Relaxed structures from a DFT study of Ru(C2H4)F4 adsorbed on Al-terminated RuAl(100)

They can include metastable forms and reference structures, such as a clean host or a free molecule. Learned potentials proposed many of the starting structures, and made any amorphous part.

A slab (Al48C2F4H4Ru37), relaxed in rev-vdW-DF2 with the first 48 atoms held:
95
Lattice="10.7907 0 0 -4.1503 9.9606 0 0 0 27.5" pbc="T T F"
Al 0 0 6
Al 4.15 0.83 6
Al 8.3 1.66 6
Al 1.66 2.49 6
Al 5.81 3.32 6
Al -0.83 4.15 6
Al 3.32 4.98 6
Al 7.471 5.81 6
Al 0.83 6.64 6
Al 4.98 7.471 6
Al -1.66 8.3 6
Al 2.49 9.131 6
Ru 2.075 0.415 7.496
Ru 6.225 1.245 7.496
Ru -0.415 2.075 7.496
Ru 3.735 2.905 7.496
Ru 7.886 3.735 7.496
Ru 1.245 4.565 7.496
Ru 5.395 5.395 7.496
Ru -1.245 6.225 7.496
Ru 2.905 7.056 7.496
Ru 7.055 7.886 7.496
Ru 0.415 8.716 7.496
Ru 4.565 9.546 7.496
Al 0 0 8.993
Al 4.15 0.83 8.993
Al 8.3 1.66 8.993
Al 1.66 2.49 8.993
Al 5.81 3.32 8.993
Al -0.83 4.15 8.993
Al 3.32 4.98 8.993
Al 7.471 5.81 8.993
Al 0.83 6.64 8.993
Al 4.98 7.471 8.993
Al -1.66 8.3 8.993
Al 2.49 9.131 8.993
Ru 2.075 0.415 10.489
Ru 6.225 1.245 10.489
Ru -0.415 2.075 10.489
Ru 3.735 2.905 10.489
Ru 7.886 3.735 10.489
Ru 1.245 4.565 10.489
Ru 5.395 5.395 10.489
Ru -1.245 6.225 10.489
Ru 2.905 7.056 10.489
Ru 7.055 7.886 10.489
Ru 0.415 8.716 10.489
Ru 4.565 9.546 10.489
Al 0.027 0.008 12.004
Al 4.123 0.822 12.003
Al 8.296 1.655 11.973
Al 1.663 2.461 11.998
Al 5.806 3.312 11.966
Al -0.83 4.145 11.965
Al 3.32 4.972 11.963
Al 7.47 5.819 11.963
Al 0.83 6.646 11.965
Al 4.985 7.479 11.966
Al -1.663 8.329 11.998
Al 2.495 9.136 11.973
Ru 6.208 1.242 13.531
Ru -0.413 2.065 13.53
Ru 3.73 2.887 13.525
Ru 7.876 3.739 13.509
Ru 1.247 4.563 13.504
Ru 5.395 5.395 13.494
Ru -1.247 6.228 13.504
Ru 2.914 7.051 13.509
Ru 7.061 7.904 13.525
Ru 0.414 8.726 13.529
Ru 4.583 9.549 13.531
Ru 2.075 0.415 13.663
Al 8.296 1.665 14.782
Al 5.794 3.324 14.782
Al -0.832 4.148 14.769
Al 3.327 4.965 14.772
Al 7.464 5.826 14.772
Al 0.832 6.643 14.769
Al 4.997 7.467 14.782
Al 2.495 9.126 14.781
Al 1.647 2.538 14.903
Al -1.647 8.253 14.902
Al 4.172 0.832 14.979
Al 6.619 9.959 14.98
F 1.659 2.501 16.674
F -1.657 8.29 16.674
F 10.789 -0.001 16.783
Ru 2.077 0.415 16.826
F 4.155 0.831 16.782
C 1.935 1.095 18.905
C -1.925 9.697 18.905
H 0.912 1.451 19.046
H 2.724 1.837 19.043
H -2.714 8.954 19.046
H -0.902 9.341 19.041

A slab (Al48C2F4H4Ru37), relaxed in rev-vdW-DF2 with the first 48 atoms held:
95
Lattice="10.7907 0 0 -4.1503 9.9606 0 0 0 27.5" pbc="T T F"
Al 0 0 6
Al 4.15 0.83 6
Al 8.3 1.66 6
Al 1.66 2.49 6
Al 5.81 3.32 6
Al -0.83 4.15 6
Al 3.32 4.98 6
Al 7.471 5.81 6
Al 0.83 6.64 6
Al 4.98 7.471 6
Al -1.66 8.3 6
Al 2.49 9.131 6
Ru 2.075 0.415 7.496
Ru 6.225 1.245 7.496
Ru -0.415 2.075 7.496
Ru 3.735 2.905 7.496
Ru 7.886 3.735 7.496
Ru 1.245 4.565 7.496
Ru 5.395 5.395 7.496
Ru -1.245 6.225 7.496
Ru 2.905 7.056 7.496
Ru 7.055 7.886 7.496
Ru 0.415 8.716 7.496
Ru 4.565 9.546 7.496
Al 0 0 8.993
Al 4.15 0.83 8.993
Al 8.3 1.66 8.993
Al 1.66 2.49 8.993
Al 5.81 3.32 8.993
Al -0.83 4.15 8.993
Al 3.32 4.98 8.993
Al 7.471 5.81 8.993
Al 0.83 6.64 8.993
Al 4.98 7.471 8.993
Al -1.66 8.3 8.993
Al 2.49 9.131 8.993
Ru 2.075 0.415 10.489
Ru 6.225 1.245 10.489
Ru -0.415 2.075 10.489
Ru 3.735 2.905 10.489
Ru 7.886 3.735 10.489
Ru 1.245 4.565 10.489
Ru 5.395 5.395 10.489
Ru -1.245 6.225 10.489
Ru 2.905 7.056 10.489
Ru 7.055 7.886 10.489
Ru 0.415 8.716 10.489
Ru 4.565 9.546 10.489
Al 0.027 0.008 12.003
Al 4.123 0.822 12.003
Al 8.295 1.655 11.972
Al 1.663 2.461 11.998
Al 5.805 3.312 11.966
Al -0.83 4.145 11.965
Al 3.32 4.972 11.963
Al 7.47 5.819 11.963
Al 0.83 6.646 11.965
Al 4.986 7.478 11.966
Al -1.663 8.329 11.998
Al 2.495 9.136 11.972
Ru 6.208 1.242 13.531
Ru -0.414 2.066 13.528
Ru 3.729 2.886 13.527
Ru 7.876 3.74 13.509
Ru 1.247 4.562 13.504
Ru 5.395 5.395 13.495
Ru -1.247 6.228 13.504
Ru 2.914 7.051 13.509
Ru 7.061 7.904 13.527
Ru 0.414 8.725 13.528
Ru 4.582 9.549 13.531
Ru 2.075 0.415 13.663
Al 8.296 1.665 14.781
Al 5.793 3.324 14.782
Al -0.832 4.148 14.769
Al 3.326 4.964 14.773
Al 7.464 5.826 14.773
Al 0.832 6.642 14.769
Al 4.997 7.467 14.782
Al 2.495 9.126 14.781
Al 1.645 2.537 14.903
Al -1.645 8.254 14.903
Al 10.769 0 14.979
Al 4.172 0.83 14.979
F 1.651 2.5 16.675
F -1.651 8.291 16.675
F 10.786 0.008 16.782
Ru 2.075 0.415 16.827
F 4.155 0.822 16.782
C 2.001 1.106 18.906
C -2.002 9.685 18.906
H 1.021 1.566 19.047
H 2.863 1.762 19.044
H -2.864 9.028 19.043
H -1.022 9.224 19.047
